Relaxed crystal structures

InCTe (P-6m2), relaxed in r2SCAN+rVV10:
{"group": "P-6m2", "cell": {"a": 4.268, "c": 30.791}, "sites": [["C", "6l", 0.3335, 0, 0], ["Te", "2g", 0, 0, 0.1173], ["In", "2h", "1/3", "2/3", 0.1628], ["In", "2h", "1/3", "2/3", 0.253], ["Te", "2g", 0, 0, 0.2986], ["Te", "2h", "1/3", "2/3", 0.4093], ["In", "2g", 0, 0, 0.4549]]}

In2C3Te3 (P-3m1), relaxed in r2SCAN+rVV10:
{"group": "P-3m1", "cell": {"a": 4.277, "c": 25.157}, "sites": [["C", "6g", 0.3335, 0, 0], ["Te", "2c", 0, 0, 0.1435], ["In", "2d", "1/3", "2/3", 0.1985], ["Te", "2d", "1/3", "2/3", 0.3064], ["In", "2c", 0, 0, 0.3782], ["Te", "2d", "2/3", "1/3", 0.4373]]}

In2C3Te3 (P3m1), relaxed in r2SCAN+rVV10:
{"group": "P3m1", "cell": {"a": 4.275, "c": 25.242}, "sites": [["C", "6e", 0.3336, 0, 0], ["Te", "1a", 0, 0, 0.1411], ["In", "1b", "1/3", "2/3", 0.1954], ["Te", "1b", "1/3", "2/3", 0.3034], ["In", "1a", 0, 0, 0.3743], ["Te", "1c", "2/3", "1/3", 0.4336], ["Te", "1b", "1/3", "2/3", 0.5638], ["In", "1c", "2/3", "1/3", 0.6183], ["Te", "1c", "2/3", "1/3", 0.7263], ["In", "1b", "1/3", "2/3", 0.7972], ["Te", "1a", 0, 0, 0.8564]]}

In4C6Te5 (P3m1), relaxed in r2SCAN+rVV10:
{"group": "P3m1", "cell": {"a": 4.27, "c": 23.538}, "sites": [["C", "6e", 0.3335, 0, 0], ["Te", "1a", 0, 0, 0.1524], ["In", "1b", "1/3", "2/3", 0.2111], ["Te", "1b", "1/3", "2/3", 0.3266], ["In", "1a", 0, 0, 0.4031], ["Te", "1c", "2/3", "1/3", 0.4665], ["Te", "1a", 0, 0, 0.6089], ["In", "1c", "2/3", "1/3", 0.6683], ["In", "1c", "2/3", "1/3", 0.7862], ["Te", "1a", 0, 0, 0.846]]}

In4C6Te5 (P3), relaxed in r2SCAN+rVV10:
{"group": "P3", "cell": {"a": 4.271, "c": 46.585}, "sites": [["C", "3d", 0.3334, 0, 0], ["C", "3d", 0.6666, 0, 0], ["Te", "1a", 0, 0, 0.0766], ["In", "1b", "1/3", "2/3", 0.1062], ["Te", "1b", "1/3", "2/3", 0.1646], ["In", "1a", 0, 0, 0.2032], ["Te", "1c", "2/3", "1/3", 0.2353], ["Te", "1a", 0, 0, 0.3071], ["In", "1c", "2/3", "1/3", 0.3371], ["In", "1c", "2/3", "1/3", 0.3967], ["Te", "1a", 0, 0, 0.4269], ["Te", "1b", "1/3", "2/3", 0.4991], ["In", "1a", 0, 0, 0.5291], ["In", "1a", 0, 0, 0.5887], ["Te", "1b", "1/3", "2/3", 0.619], ["Te", "1a", 0, 0, 0.6916], ["In", "1b", "1/3", "2/3", 0.7212], ["Te", "1b", "1/3", "2/3", 0.7796], ["In", "1a", 0, 0, 0.8183], ["Te", "1c", "2/3", "1/3", 0.8503], ["C", "1a", 0, 0, 0.9281], ["C", "1b", "1/3", "2/3", 0.9281], ["C", "1c", "2/3", "1/3", 0.9283], ["C", "3d", 0.3334, 0, 0.9282]]}

In4C6Te5 (P-3m1), relaxed in r2SCAN+rVV10:
{"group": "P-3m1", "cell": {"a": 4.287, "c": 22.472}, "sites": [["In", "2d", "1/3", "2/3", 0.2211], ["In", "2d", "1/3", "2/3", 0.5806], ["C", "6g", 0.3334, 0, 0], ["Te", "1b", 0, 0, 0.5], ["Te", "2c", 0, 0, 0.16], ["Te", "2d", "1/3", "2/3", 0.3438]]}

In4C6Te5 (R3m), relaxed in r2SCAN+rVV10:
{"group": "R3m", "cell": {"a": 4.269, "c": 70.567}, "sites": [["C", "18c", 0.3335, 0, 0], ["Te", "3a", 0, 0, 0.0509], ["In", "3a", 0, 0, 0.7371], ["Te", "3a", 0, 0, 0.7757], ["In", "3a", 0, 0, 0.4679], ["Te", "3a", 0, 0, 0.1557], ["Te", "3a", 0, 0, 0.8695], ["In", "3a", 0, 0, 0.2227], ["In", "3a", 0, 0, 0.262], ["Te", "3a", 0, 0, 0.9486]]}
